Relaxed structures: In0.5Ga0.5As/In0.4375Al0.1875Ga0.375As0.5Sb0.5 on InP(001)

Each layer is strained to the substrate's lattice, and an alloy is one quasirandom cell.

Bulk In0.4375Al0.1875Ga0.375As0.5Sb0.5, strained in its (001) plane (3 Al, 8 As, 6 Ga, 7 In and 8 Sb atoms), relaxed in r2SCAN+rVV10:
32
Lattice="8.3226 0 0 0 8.3226 0 0 0 12.4862" pbc="T T T"
Ga 4.132 8.189 0.598
In 0.004 0.036 0.72
Al 4.055 4.256 0.705
Ga 0.165 4.155 0.792
Sb 6.255 4.206 2.153
As 2.146 4.123 2.254
Sb 6.091 8.263 2.297
Sb 2.215 0.066 2.364
Al 2.228 2.25 3.849
In 6.076 2.131 3.95
In 2.11 6.124 3.956
In 6.231 6.175 4.085
Sb 0.103 2.103 5.402
As 4.016 2.257 5.543
As 0.047 6.177 5.546
As 4.13 6.11 5.623
In 4.08 0.033 6.971
Ga 4.123 4.173 7.113
In 0.121 8.242 7.098
In 8.317 4.194 7.221
As 2.207 4.178 8.647
As 6.085 4.184 8.633
As 2.146 8.28 8.725
Sb 6.218 8.319 8.729
Al 2.135 2.084 9.966
Ga 6.186 2.228 10.112
Ga 2.191 6.207 10.085
Ga 6.096 6.115 10.187
Sb 0.042 2.219 11.539
Sb 0.029 6.133 11.58
Sb 4.117 2.087 11.681
As 4.098 6.186 11.652

A superlattice of the two layers (5 Al, 36 As, 20 Ga, 23 In and 12 Sb atoms), relaxed in r2SCAN:
96
Lattice="8.3226 0 0 0 8.3226 0 0 0 36.2794" pbc="T T T"
Ga 4.139 8.315 0.636
Ga 4.146 4.173 0.669
Ga 8.312 4.214 0.696
In 0.01 8.274 0.72
As 2.078 4.176 2.019
As 2.208 0.005 2.129
As 6.221 4.235 2.05
As 6.108 8.248 2.132
Ga 6.178 6.208 3.544
In 2.126 2.129 3.632
In 6.201 2.11 3.605
In 2.126 6.211 3.64
As 8.187 6.246 4.971
As 8.318 2.073 5.12
As 4.287 6.14 5.123
As 4.172 2.191 5.249
Ga 4.212 4.205 6.637
In 8.282 4.206 6.613
In 4.203 8.289 6.641
In 8.272 8.273 6.624
As 2.186 4.271 8.031
As 2.073 8.212 8.145
As 6.144 4.166 8.151
As 6.243 0.005 8.267
In 2.117 2.112 9.548
Ga 2.121 6.206 9.539
Ga 6.216 6.212 9.549
Ga 6.207 2.119 9.563
As 0.003 6.134 10.849
As 8.215 2.189 10.954
As 4.175 6.244 10.954
As 4.275 2.069 11.07
Ga 4.202 4.197 12.351
Ga 8.284 4.198 12.354
Ga 4.224 8.275 12.397
In 8.278 8.288 12.351
As 2.091 4.159 13.626
As 2.177 0.001 13.73
As 6.232 4.274 13.778
As 6.17 8.204 13.922
In 2.137 2.112 15.246
In 2.096 6.208 15.236
In 6.213 2.13 15.301
Ga 6.227 6.182 15.347
As 8.277 6.137 16.75
As 0.038 2.186 16.783
As 4.209 6.19 16.798
As 4.151 2.086 16.906
In 0.013 0.001 18.22
Ga 0.102 4.155 18.236
Al 4.09 4.168 18.238
Ga 4.157 8.264 18.157
As 2.111 4.117 19.705
Sb 6.261 4.185 19.699
Sb 6.122 8.292 19.833
Sb 2.21 0.064 19.879
Al 2.205 2.263 21.333
In 2.112 6.1 21.436
In 6.103 2.132 21.504
In 6.229 6.184 21.591
Sb 0.124 2.107 22.938
As 4 2.258 23.032
As 0.054 6.178 23.038
As 4.122 6.11 23.116
In 4.069 0.034 24.465
Ga 4.119 4.173 24.602
In 0.126 8.232 24.604
In 8.32 4.21 24.729
As 2.213 4.183 26.144
As 6.08 4.192 26.123
As 2.146 8.28 26.229
Sb 6.214 8.317 26.223
Al 2.136 2.09 27.457
Ga 6.182 2.235 27.596
Ga 2.195 6.206 27.583
Ga 6.091 6.114 27.687
Sb 0.041 2.236 29.021
Sb 0.032 6.119 29.072
As 4.093 6.189 29.149
Sb 4.115 2.09 29.17
Ga 4.129 8.194 30.577
In 0.004 0.041 30.659
Al 4.037 4.259 30.679
Ga 0.171 4.15 30.788
Sb 6.234 4.211 32.112
Sb 6.109 8.264 32.243
Sb 2.193 0.075 32.318
As 2.16 4.115 32.266
In 6.056 2.128 33.885
Al 2.243 2.218 33.853
In 2.106 6.154 33.932
In 6.227 6.184 34.033
Sb 0.068 2.175 35.35
As 4.051 2.116 35.541
As 0.03 6.144 35.512
As 4.137 6.224 35.586
